Relaxed structures from a DFT study of interstitial H near the interface of nitrided SiO2 on the polar faces of 4H-SiC

They can include metastable forms and reference structures, such as a clean host or a free molecule. Learned potentials proposed many of the starting structures, and made any amorphous part.

A periodic cell (C83H4N13O62Si122, charge +1), relaxed in r2SCAN:
284
Lattice="11.0972 0 0 -0.4268 11.089 0 -0.4669 -0.38 26.8402" pbc="T T T"
C 7.985 0.699 0.561
C 2.022 2.061 0.712
C 3.281 7.288 0.697
C 0.204 7.951 0.69
C 10.121 2.945 0.8
C 6.337 6.514 0.756
N 5.006 1.381 0.919
C 1.21 5.061 0.862
N 8.37 8.788 0.884
N 5.403 9.566 0.867
N 2.446 10.253 0.938
N 10.529 10.975 0.865
N 7.092 3.606 0.967
N 4.189 4.287 0.97
N 9.247 5.825 1.003
Si 9.732 1.145 1.335
Si 5.022 7.85 1.287
Si 1.992 8.552 1.338
Si 10.04 9.284 1.31
Si 7.093 9.992 1.276
Si 1.578 0.326 1.365
Si 6.666 1.914 1.375
Si 3.755 2.594 1.368
Si 0.763 3.338 1.433
Si 8.771 4.144 1.444
Si 5.835 4.78 1.441
Si 2.94 5.517 1.433
Si 8.043 7.073 1.409
Si 4.136 10.758 1.369
Si -0.161 6.252 1.473
C 1.571 0.379 3.247
C 9.681 1.135 3.219
C 6.708 1.857 3.25
C 4.991 7.774 3.199
C 1.99 8.499 3.23
C 10.123 9.244 3.212
C 7.126 10.03 3.191
C 4.139 10.735 3.25
C 3.709 2.592 3.259
C 0.742 3.336 3.293
C 8.828 4.09 3.303
C 5.853 4.829 3.303
C 2.879 5.565 3.296
C -0.122 6.29 3.319
C 7.978 7.059 3.279
Si 6.271 0.14 3.888
Si 3.284 0.871 3.896
Si 0.3 1.608 3.894
Si 8.404 2.357 3.901
Si 5.421 3.093 3.908
Si 2.451 3.831 3.92
Si 10.545 4.565 3.93
Si 7.553 5.331 3.93
Si 4.58 6.064 3.911
Si 1.589 6.788 3.914
Si 9.687 7.54 3.912
Si 6.695 8.296 3.869
Si 3.708 9.007 3.87
Si 0.721 9.739 3.88
Si 8.834 10.487 3.857
C 6.274 0.139 5.784
C 3.288 0.875 5.787
C 0.299 1.609 5.78
C 8.411 2.353 5.787
C 5.43 3.095 5.791
C 2.446 3.836 5.799
C 10.547 4.571 5.804
C 7.556 5.326 5.806
C 4.579 6.065 5.795
C 1.586 6.793 5.8
C 9.687 7.54 5.794
C 6.694 8.284 5.772
C 3.71 9.005 5.774
C 0.726 9.738 5.774
C 8.835 10.482 5.757
Si 1.58 0.372 6.404
Si 9.689 1.112 6.401
Si 6.705 1.861 6.423
Si 3.725 2.602 6.417
Si 0.735 3.338 6.415
Si 8.832 4.087 6.414
Si 5.85 4.826 6.428
Si 2.875 5.565 6.421
Si -0.129 6.307 6.417
Si 7.978 7.052 6.424
Si 4.993 7.786 6.423
Si 2.007 8.515 6.427
Si 10.117 9.26 6.417
Si 7.127 10 6.412
Si 4.139 10.731 6.418
C 1.585 0.368 8.282
C 9.69 1.107 8.277
C 6.706 1.865 8.309
C 3.733 2.606 8.293
C 0.736 3.34 8.292
C 8.828 4.092 8.283
C 5.848 4.824 8.314
C 2.878 5.565 8.298
C -0.133 6.312 8.291
C 7.981 7.048 8.314
C 4.992 7.781 8.313
C 2.006 8.515 8.323
C 10.119 9.263 8.308
C 7.127 9.998 8.304
C 4.139 10.73 8.313
Si -0.116 -0.102 8.94
Si 7.987 0.632 8.94
Si 4.997 1.369 8.945
Si 2.035 2.082 8.894
Si 10.094 2.841 8.873
Si 7.131 3.596 8.942
Si 1.164 5.099 8.897
Si 9.268 5.809 8.939
Si 8.412 8.776 8.945
Si 4.144 4.33 8.954
Si 6.272 6.55 8.95
Si 3.288 7.283 8.963
Si 0.293 8.025 8.957
Si 5.42 9.499 8.952
Si 2.43 10.239 8.96
C 10.088 2.84 10.722
C -0.107 -0.093 10.845
C 7.99 0.637 10.837
C 4.994 1.371 10.84
C 2.046 2.073 10.755
C 7.139 3.601 10.836
C 1.167 5.111 10.758
C 9.273 5.806 10.84
C 6.276 6.55 10.845
C 8.416 8.784 10.839
C 4.148 4.332 10.862
C 3.281 7.276 10.87
C 0.281 8.022 10.866
C 5.416 9.489 10.852
C 2.426 10.234 10.872
Si 0.734 3.339 11.162
Si 9.711 1.148 11.444
Si 8.867 4.069 11.446
Si 7.991 7.052 11.446
Si 1.592 0.4 11.51
Si 6.702 1.877 11.45
Si 3.706 2.604 11.471
Si 5.866 4.826 11.486
Si 2.846 5.545 11.499
Si -0.119 6.281 11.497
Si 4.987 7.757 11.502
Si 1.986 8.501 11.497
Si 10.12 9.285 11.483
Si 7.121 10.004 11.463
Si 4.143 10.731 11.472
C 0.738 3.333 12.887
C 9.729 1.176 13.344
C 6.688 1.888 13.321
C 8.001 7.063 13.312
C 3.691 2.616 13.382
C 8.904 4.056 13.366
C 5.906 4.837 13.402
C 2.828 5.509 13.439
C 4.971 7.729 13.425
C 1.97 8.493 13.384
C 10.116 9.317 13.394
C 7.114 10.014 13.352
C 4.142 10.719 13.364
C 1.595 0.422 13.504
C -0.124 6.259 13.454
Si 0.361 1.844 13.911
Si 8.411 2.364 13.935
Si 2.216 3.741 13.902
Si -0.371 4.388 13.912
Si 7.665 5.335 13.933
Si 3.687 8.991 13.941
Si 6.261 0.164 13.959
Si 3.338 0.893 14.019
Si 5.426 3.132 13.996
Si 9.679 7.588 13.966
Si 6.702 8.268 13.983
Si 8.81 10.558 13.952
Si 4.555 5.97 14.063
Si 1.571 6.741 14.093
Si 0.718 9.753 14.082
C 0.738 3.305 15.209
H 6.714 8.261 15.465
O 3.647 0.972 15.647
O 8.398 2.197 15.579
O 7.957 5.455 15.551
O 3.489 8.96 15.566
O 8.569 10.739 15.592
N 6.315 0.413 15.711
O 4.559 5.691 15.708
N 9.508 7.781 15.681
N 5.381 3.108 15.76
N 0.731 9.445 15.837
N 1.64 6.814 15.877
Si 7.94 0.757 16.201
Si 5.067 1.47 16.303
H 0.722 3.281 16.298
Si 2.134 8.459 16.305
Si 8.998 6.32 16.436
Si 5.016 4.5 16.733
O 10.372 5.451 16.711
Si -0.627 8.784 16.712
Si 0.62 6.271 17.185
O 6.134 5.16 17.723
O 0.035 7.699 17.742
O 7.97 0.861 17.788
O 3.916 3.942 17.836
O 8.247 6.76 17.771
O 2.595 8.46 17.835
O 4.918 1.526 17.925
O 9.731 9.681 17.853
Si 6.885 6.344 18.515
O 1.168 5.67 18.615
O 5.968 7.678 18.656
O 0.301 0.629 18.828
Si 4.004 2.603 18.753
O 2.523 2 18.987
Si 10.015 10.464 19.228
Si 7.648 0.39 19.282
O 6.06 10.343 19.329
Si 2.494 8.862 19.377
O 2.107 10.433 19.442
Si 1.735 0.747 19.577
Si 5.562 8.832 19.711
O 9.027 -0.217 19.86
O 7.428 5.823 19.944
Si 0.692 6.391 20.024
O 3.981 8.774 20.002
O 7.421 1.739 20.149
O 10.146 6.242 20.125
O 1.458 7.844 20.113
O 4.638 2.829 20.22
O -0.364 9.787 20.564
Si 8.805 5.554 20.749
O 8.922 3.92 20.881
O 6.297 8.427 21.097
O 1.392 0.878 21.18
Si 7.915 2.736 21.33
O 1.188 5.655 21.39
Si 5.116 2.61 21.738
Si 0.25 10.647 21.811
O 6.546 3.357 21.943
O 5.408 1.051 22.125
O 8.568 6.173 22.218
O 7.498 10.46 22.252
O 8.691 1.851 22.486
Si 6.555 9.16 22.486
O 10.532 -0.039 22.78
O 3.977 3.098 22.758
O 1.306 9.915 22.795
Si 9.001 0.341 22.883
Si 1.288 5.786 22.989
O 5.205 9.736 23.152
O 2.339 6.927 23.443
Si 5.271 0.182 23.474
O 1.825 4.376 23.544
Si 7.723 6.614 23.497
O 7.314 8.175 23.471
O 6.395 5.705 23.665
O -0.104 6.129 23.731
O 3.747 0.236 23.94
Si 3.175 3.662 24.032
Si 2.054 10.358 24.174
O 8.772 -0.017 24.613
O 6.275 0.725 24.665
O 4.585 7.314 24.69
O 4.199 4.672 24.773
Si 5.292 5.858 24.829
O 8.634 6.547 24.81
Si 2.987 7.517 24.792
O 2.571 9.055 24.943
H 9.607 -0.252 25.061
O 1.481 0.129 25.106
O 2.627 2.535 25.06
Si 10.124 6.056 25.093
O -0.084 2.116 25.209
O 8.285 2.325 25.325
O 9.97 4.463 25.441
Si 7.577 0.881 25.594
Si 1.418 1.651 25.685
Si 9.737 2.919 25.834
O 2.524 6.694 26.119
O -0.295 7.154 26.115
O 6.127 5.86 26.205
H 0.795 4.691 26.612

A periodic cell (C83H4N13O62Si122, charge -1), relaxed in r2SCAN:
284
Lattice="11.0972 0 0 -0.4268 11.089 0 -0.4669 -0.38 26.8402" pbc="T T T"
C 7.986 0.725 0.555
C 2.024 2.054 0.728
C 6.311 6.543 0.746
C 3.262 7.295 0.709
C 10.128 2.962 0.806
C 0.231 8.069 0.809
N 5.005 1.39 0.936
C 1.248 5.023 0.899
N 8.37 8.799 0.899
N 5.401 9.581 0.876
N 10.534 11.005 0.919
N 7.085 3.617 0.978
N 4.194 4.289 0.985
N 2.461 10.273 0.958
N 9.189 5.812 1.051
Si 9.728 1.169 1.317
Si -0.162 6.263 1.327
Si 5.008 7.868 1.286
Si 1.99 8.575 1.347
Si 10.035 9.323 1.316
Si 7.103 10.022 1.257
Si 1.573 0.335 1.373
Si 6.678 1.917 1.358
Si 3.751 2.597 1.366
Si 0.762 3.33 1.446
Si 8.769 4.149 1.443
Si 5.837 4.79 1.429
Si 2.94 5.513 1.442
Si 8.032 7.077 1.403
Si 4.137 10.775 1.372
C 9.674 1.149 3.229
C 4.98 7.79 3.207
C 1.989 8.517 3.246
C 10.111 9.266 3.231
C 7.121 10.045 3.194
C 1.572 0.389 3.266
C 6.703 1.87 3.254
C 3.706 2.603 3.268
C 0.738 3.335 3.313
C 8.818 4.09 3.316
C 5.85 4.846 3.304
C 2.878 5.574 3.309
C -0.137 6.284 3.276
C 7.963 7.074 3.284
C 4.138 10.747 3.263
Si 6.27 0.155 3.883
Si 3.28 0.882 3.897
Si 0.291 1.614 3.895
Si 8.4 2.365 3.9
Si 5.42 3.105 3.898
Si 2.444 3.84 3.917
Si 10.539 4.581 3.91
Si 7.552 5.342 3.92
Si 4.574 6.078 3.907
Si 1.562 6.793 3.886
Si 9.691 7.539 3.882
Si 6.69 8.312 3.861
Si 3.7 9.02 3.872
Si 0.712 9.75 3.88
Si 8.829 10.503 3.855
C 6.268 0.151 5.79
C 3.283 0.885 5.796
C 0.292 1.615 5.791
C 8.403 2.361 5.796
C 5.425 3.107 5.794
C 2.441 3.844 5.805
C 10.541 4.579 5.804
C 7.55 5.337 5.807
C 4.574 6.076 5.8
C 1.576 6.801 5.794
C 9.681 7.546 5.787
C 6.686 8.297 5.776
C 3.704 9.016 5.783
C 0.719 9.748 5.782
C 8.826 10.493 5.766
Si 1.574 0.38 6.4
Si 9.681 1.121 6.399
Si 6.699 1.872 6.418
Si 3.72 2.613 6.411
Si 0.726 3.347 6.406
Si 8.828 4.096 6.404
Si 5.846 4.837 6.42
Si 2.866 5.577 6.409
Si -0.137 6.314 6.401
Si 7.974 7.063 6.41
Si 4.988 7.797 6.417
Si 1.999 8.521 6.416
Si 10.108 9.266 6.405
Si 7.12 10.011 6.407
Si 4.134 10.741 6.414
C 1.578 0.377 8.285
C 9.683 1.117 8.282
C 6.699 1.875 8.313
C 3.727 2.615 8.295
C 0.729 3.349 8.294
C 8.821 4.101 8.284
C 5.842 4.833 8.314
C 2.871 5.575 8.296
C -0.14 6.321 8.287
C 7.975 7.058 8.312
C 4.987 7.79 8.315
C 1.999 8.522 8.322
C 10.112 9.272 8.307
C 7.12 10.007 8.307
C 4.134 10.739 8.316
Si -0.123 -0.094 8.934
Si 7.98 0.641 8.936
Si 4.991 1.379 8.941
Si 2.028 2.092 8.889
Si 10.087 2.851 8.869
Si 7.125 3.605 8.937
Si 4.138 4.34 8.946
Si 1.157 5.108 8.888
Si 9.262 5.817 8.93
Si 6.267 6.559 8.943
Si 0.285 8.033 8.947
Si 8.406 8.784 8.938
Si 5.414 9.507 8.947
Si 3.282 7.291 8.954
Si 2.424 10.247 8.953
C 10.081 2.849 10.723
C -0.114 -0.084 10.843
C 7.983 0.646 10.838
C 4.987 1.379 10.841
C 2.039 2.082 10.754
C 7.133 3.61 10.837
C 1.16 5.119 10.754
C 9.266 5.813 10.837
C 6.27 6.557 10.843
C 8.409 8.792 10.836
C 4.141 4.341 10.86
C 3.275 7.283 10.866
C 0.275 8.03 10.861
C 5.408 9.496 10.852
C 2.419 10.243 10.868
Si 0.727 3.348 11.156
Si 9.704 1.157 11.441
Si 6.695 1.885 11.447
Si 8.86 4.077 11.443
Si 7.985 7.06 11.438
Si 1.585 0.408 11.503
Si 3.699 2.613 11.466
Si 5.859 4.834 11.482
Si 2.839 5.553 11.49
Si -0.126 6.289 11.487
Si 4.981 7.763 11.496
Si 1.98 8.509 11.487
Si 10.114 9.294 11.475
Si 7.115 10.011 11.458
Si 4.135 10.739 11.466
C 0.729 3.342 12.883
C 9.722 1.183 13.343
C 6.681 1.895 13.319
C 7.994 7.071 13.304
C 7.107 10.02 13.347
C 3.684 2.624 13.38
C 8.897 4.062 13.368
C 5.898 4.843 13.401
C 2.82 5.516 13.429
C -0.131 6.267 13.445
C 4.964 7.733 13.423
C 1.965 8.502 13.372
C 10.111 9.326 13.385
C 4.133 10.726 13.358
C 1.589 0.431 13.499
Si 0.355 1.852 13.907
Si 8.402 2.369 13.94
Si 2.209 3.75 13.896
Si -0.378 4.397 13.909
Si 7.657 5.345 13.929
Si 3.681 8.997 13.933
Si 8.803 10.564 13.948
Si 6.253 0.17 13.953
Si 3.331 0.9 14.016
Si 5.418 3.138 13.998
Si 9.674 7.598 13.954
Si 6.695 8.274 13.977
Si 4.544 5.972 14.063
Si 1.565 6.751 14.078
Si 0.715 9.759 14.073
C 0.733 3.314 15.205
O 7.943 5.474 15.543
H 6.709 8.267 15.458
O 3.638 0.977 15.643
O 8.385 2.192 15.582
O 3.486 8.963 15.557
O 8.556 10.741 15.586
N 6.3 0.413 15.699
O 4.529 5.675 15.704
N 9.503 7.8 15.664
N 5.372 3.108 15.761
N 0.735 9.45 15.823
N 1.635 6.821 15.853
Si 7.923 0.75 16.206
Si 5.059 1.469 16.306
H 0.719 3.289 16.294
Si 2.133 8.461 16.3
Si 8.983 6.347 16.426
Si 5.012 4.499 16.742
O 10.353 5.465 16.679
Si -0.623 8.794 16.7
Si 0.61 6.272 17.155
O 6.139 5.19 17.686
O 8.228 6.814 17.745
O 0.031 7.696 17.716
O 7.922 0.835 17.786
O 2.596 8.455 17.825
O 9.757 9.698 17.833
O 4.923 1.513 17.924
O 3.948 3.93 17.871
Si 6.903 6.335 18.527
O 1.177 5.651 18.553
O 0.314 0.637 18.812
Si 4.027 2.583 18.788
O 5.985 7.651 18.753
O 2.539 1.99 18.987
Si 10.035 10.467 19.225
Si 7.646 0.367 19.301
Si 2.484 8.852 19.375
O 6.059 10.317 19.368
O 2.106 10.426 19.416
Si 1.739 0.742 19.586
O 9.034 -0.244 19.813
Si 5.558 8.817 19.798
O 7.498 5.705 19.872
Si 0.732 6.336 19.998
O 3.962 8.758 20.007
O 7.455 1.732 20.139
O 10.192 6.186 20.142
O 1.446 7.816 20.076
O 4.661 2.771 20.254
O -0.346 9.802 20.554
Si 8.841 5.496 20.762
O 8.992 3.872 20.91
O 1.394 0.882 21.174
O 6.223 8.425 21.208
O 1.34 5.549 21.267
Si 7.985 2.68 21.36
Si 5.206 2.542 21.763
Si 0.23 10.662 21.833
O 6.609 3.335 21.924
O 5.502 0.985 22.135
O 8.474 6.194 22.15
O 7.639 10.362 22.203
O 8.708 1.781 22.492
Si 6.629 9.164 22.576
O 10.556 -0.017 22.807
O 4.125 2.995 22.846
O 1.325 9.918 22.758
Si 1.248 5.572 22.887
Si 9.004 0.283 23.035
O 5.349 9.785 23.331
O 1.959 4.228 23.387
O -0.243 5.572 23.434
Si 7.682 6.544 23.496
O 2.082 6.824 23.501
O 7.327 8.115 23.538
Si 5.313 0.218 23.559
O 6.311 5.683 23.622
O 3.753 0.197 23.899
Si 3.245 3.575 24.054
Si 2.046 10.345 24.156
O 8.638 0.017 24.602
O 4.44 7.247 24.56
H -0.421 7.545 24.563
O 6.167 0.904 24.774
O 4.188 4.625 24.836
Si 5.232 5.854 24.803
O 8.578 6.305 24.775
Si 2.853 7.455 24.759
Si 10.193 6.15 24.884
O 2.519 9.012 24.904
O 1.506 0.119 25.111
O 2.661 2.495 25.101
O -0.058 2.144 25.22
O 8.297 2.403 25.346
Si 7.627 0.91 25.523
O 10.076 4.521 25.506
Si 1.41 1.635 25.691
Si 9.764 2.991 25.816
O 2.46 6.69 26.142
O 6.064 5.967 26.178
H 0.821 4.622 26.65
O -0.47 6.643 26.582

A periodic cell (C83H4N13O62Si122, charge -1), relaxed in r2SCAN:
284
Lattice="11.0972 0 0 -0.4268 11.089 0 -0.4669 -0.38 26.8402" pbc="T T T"
C 7.994 0.708 0.545
C 2.036 2.065 0.718
C 3.288 7.283 0.697
C 0.216 7.952 0.681
C 10.139 2.939 0.797
N 5.006 1.386 0.939
C 1.21 5.063 0.87
C 6.319 6.577 0.893
N 8.395 8.817 0.884
N 5.403 9.587 0.887
N 10.554 10.98 0.899
N 7.113 3.593 0.983
N 4.148 4.267 1.004
N 9.249 5.823 0.991
N 2.454 10.256 0.95
Si 7.108 10.017 1.247
Si 9.735 1.14 1.305
Si 5.826 4.798 1.33
Si 8.048 7.093 1.341
Si 5.02 7.874 1.311
Si 2.001 8.553 1.332
Si 10.056 9.3 1.29
Si 1.583 0.334 1.355
Si 6.686 1.909 1.356
Si 3.751 2.591 1.382
Si 0.77 3.334 1.425
Si 8.775 4.133 1.424
Si 2.939 5.511 1.43
Si 4.142 10.77 1.37
Si -0.162 6.253 1.456
C 9.685 1.137 3.214
C 6.709 1.854 3.249
C 7.975 7.065 3.25
C 4.978 7.793 3.224
C 1.99 8.503 3.235
C 10.128 9.244 3.21
C 7.129 10.034 3.186
C 1.577 0.382 3.252
C 3.708 2.586 3.277
C 0.746 3.337 3.296
C 8.832 4.092 3.294
C 5.843 4.808 3.276
C 2.876 5.568 3.301
C -0.124 6.292 3.312
C 4.138 10.739 3.262
Si 6.697 8.3 3.848
Si 8.837 10.489 3.839
Si 6.276 0.142 3.877
Si 3.284 0.872 3.898
Si 0.3 1.608 3.881
Si 8.405 2.357 3.882
Si 5.425 3.096 3.892
Si 2.454 3.832 3.913
Si 10.544 4.566 3.914
Si 7.537 5.33 3.887
Si 4.59 6.056 3.888
Si 1.588 6.791 3.903
Si 9.679 7.541 3.889
Si 3.704 9.013 3.875
Si 0.72 9.742 3.87
C 6.274 0.138 5.784
C 3.287 0.874 5.795
C 0.299 1.61 5.778
C 8.411 2.353 5.781
C 5.431 3.091 5.791
C 2.446 3.836 5.8
C 10.548 4.572 5.799
C 7.554 5.327 5.787
C 4.58 6.063 5.788
C 1.585 6.794 5.798
C 9.685 7.539 5.785
C 6.695 8.284 5.766
C 3.706 9.009 5.784
C 0.725 9.739 5.774
C 8.835 10.483 5.752
Si 1.579 0.372 6.395
Si 9.688 1.113 6.386
Si 6.705 1.861 6.409
Si 3.728 2.602 6.407
Si 0.735 3.338 6.402
Si 8.829 4.089 6.392
Si 5.851 4.824 6.407
Si 2.877 5.566 6.406
Si -0.131 6.307 6.4
Si 7.976 7.05 6.403
Si 4.994 7.784 6.407
Si 2.005 8.516 6.418
Si 10.115 9.259 6.401
Si 7.128 9.999 6.398
Si 4.14 10.731 6.412
C 1.583 0.368 8.28
C 9.689 1.107 8.271
C 6.707 1.864 8.305
C 3.732 2.606 8.291
C 0.735 3.34 8.288
C 8.826 4.092 8.273
C 5.849 4.824 8.305
C 2.878 5.566 8.292
C -0.134 6.312 8.284
C 7.981 7.046 8.305
C 4.993 7.78 8.306
C 2.005 8.514 8.321
C 10.118 9.262 8.301
C 7.127 9.996 8.298
C 4.14 10.73 8.312
Si -0.117 -0.103 8.928
Si 7.986 0.631 8.928
Si 4.998 1.37 8.935
Si 2.034 2.082 8.884
Si 10.092 2.842 8.86
Si 7.131 3.596 8.928
Si 4.145 4.33 8.941
Si 1.164 5.099 8.884
Si 9.267 5.808 8.924
Si 6.273 6.548 8.936
Si 3.289 7.282 8.95
Si 0.291 8.024 8.945
Si 8.412 8.773 8.932
Si 5.421 9.497 8.941
Si 2.43 10.238 8.95
C 2.045 2.072 10.749
C 10.087 2.839 10.714
C 1.166 5.11 10.75
C -0.108 -0.094 10.837
C 7.989 0.636 10.829
C 4.994 1.369 10.834
C 7.139 3.6 10.828
C 9.273 5.804 10.831
C 6.276 6.548 10.837
C 8.416 8.782 10.83
C 5.415 9.487 10.845
C 4.148 4.332 10.855
C 3.281 7.274 10.861
C 0.281 8.021 10.858
C 2.425 10.233 10.865
Si 0.733 3.338 11.151
Si 9.71 1.147 11.433
Si 6.701 1.876 11.439
Si 8.867 4.068 11.435
Si 7.991 7.051 11.434
Si 1.591 0.398 11.499
Si 3.706 2.604 11.461
Si 5.867 4.825 11.476
Si 2.847 5.544 11.487
Si -0.12 6.279 11.485
Si 4.988 7.754 11.491
Si 1.986 8.499 11.485
Si 10.12 9.284 11.473
Si 7.121 10.002 11.452
Si 4.142 10.729 11.461
C 0.736 3.332 12.877
C 9.728 1.175 13.334
C 6.687 1.887 13.31
C 8.001 7.062 13.301
C 7.113 10.012 13.341
C 3.691 2.614 13.373
C 8.904 4.054 13.357
C 5.907 4.835 13.395
C 2.828 5.506 13.429
C -0.125 6.256 13.443
C 4.971 7.725 13.416
C 1.971 8.489 13.371
C 10.116 9.316 13.384
C 4.14 10.716 13.354
C 1.595 0.42 13.495
Si 6.259 0.163 13.947
Si 0.361 1.842 13.901
Si 8.409 2.362 13.925
Si 2.215 3.739 13.892
Si -0.372 4.387 13.903
Si 7.665 5.335 13.926
Si 3.687 8.986 13.93
Si 8.808 10.557 13.944
Si 3.337 0.891 14.01
Si 5.426 3.131 13.992
Si 9.68 7.587 13.957
Si 6.702 8.267 13.972
Si 4.555 5.965 14.059
Si 1.57 6.737 14.083
Si 0.722 9.747 14.07
C 0.737 3.303 15.199
O 7.958 5.459 15.541
H 6.715 8.26 15.453
O 3.644 0.972 15.635
O 8.394 2.195 15.566
O 3.493 8.947 15.554
O 8.56 10.741 15.58
N 6.306 0.412 15.691
O 4.556 5.68 15.701
N 9.51 7.784 15.669
N 5.382 3.106 15.754
N 0.743 9.434 15.818
N 1.639 6.801 15.861
Si 7.929 0.757 16.195
Si 5.064 1.468 16.299
H 0.722 3.278 16.288
Si 2.139 8.443 16.296
Si 8.991 6.33 16.435
Si 5.023 4.498 16.74
O 10.363 5.453 16.7
Si -0.615 8.783 16.699
Si 0.619 6.261 17.18
O 6.142 5.174 17.71
O 0.037 7.69 17.721
O 7.929 0.87 17.771
O 3.934 3.933 17.843
O 8.227 6.789 17.752
O 2.598 8.429 17.821
O 9.772 9.698 17.826
O 4.918 1.518 17.914
Si 6.885 6.353 18.532
O 1.177 5.659 18.597
O 5.951 7.67 18.685
O 0.282 0.659 18.821
Si 4.008 2.588 18.766
O 2.519 1.991 18.946
Si 10.019 10.473 19.221
Si 7.625 0.376 19.273
O 6.025 10.339 19.294
Si 2.469 8.858 19.361
O 2.076 10.427 19.365
Si 1.725 0.748 19.564
Si 5.538 8.839 19.736
O 9.002 -0.264 19.779
O 7.452 5.814 19.933
Si 0.695 6.367 20.025
O 3.949 8.78 19.991
O 7.422 1.723 20.13
O 10.155 6.202 20.095
O 1.431 7.838 20.083
O 4.628 2.784 20.231
O -0.364 9.822 20.56
O 8.938 3.875 20.823
Si 8.822 5.508 20.752
O 6.242 8.463 21.125
O 1.423 0.88 21.161
Si 7.93 2.704 21.33
O 1.216 5.641 21.373
Si 5.141 2.6 21.76
Si 0.224 10.688 21.832
O 6.561 3.374 21.885
O 5.469 1.05 22.147
O 7.617 10.434 22.141
O 8.612 6.102 22.218
O 8.669 1.839 22.487
Si 6.648 9.196 22.494
O 10.539 0.056 22.773
O 4.006 3.069 22.775
O 1.281 9.926 22.788
Si 8.981 0.331 22.997
Si 1.335 5.767 22.984
O 5.365 9.797 23.261
O 2.336 6.947 23.423
O 7.425 8.149 23.384
Si 5.313 0.22 23.532
O 1.89 4.367 23.522
Si 7.738 6.574 23.492
O 6.419 5.655 23.62
O -0.061 6.09 23.718
O 3.757 0.185 23.875
Si 3.284 3.744 24.059
Si 2.048 10.354 24.165
O 8.632 0.009 24.562
O 4.278 4.823 24.657
O 4.557 7.376 24.718
O 6.159 0.874 24.773
O 8.696 6.526 24.775
Si 2.978 7.509 24.793
Si 5.489 6.023 24.955
O 2.496 9.038 24.952
O 1.546 0.183 25.108
O 2.711 2.606 25.1
Si 10.169 6.043 25.078
O -0.01 2.185 25.208
O 8.303 2.363 25.338
Si 7.618 0.87 25.51
O 10.007 4.469 25.473
H 6.564 6.919 25.552
Si 1.483 1.705 25.671
Si 9.764 2.912 25.819
O 2.5 6.692 26.13
O -0.27 7.148 26.112
H 0.8 4.688 26.621
O 5.546 5.339 26.573
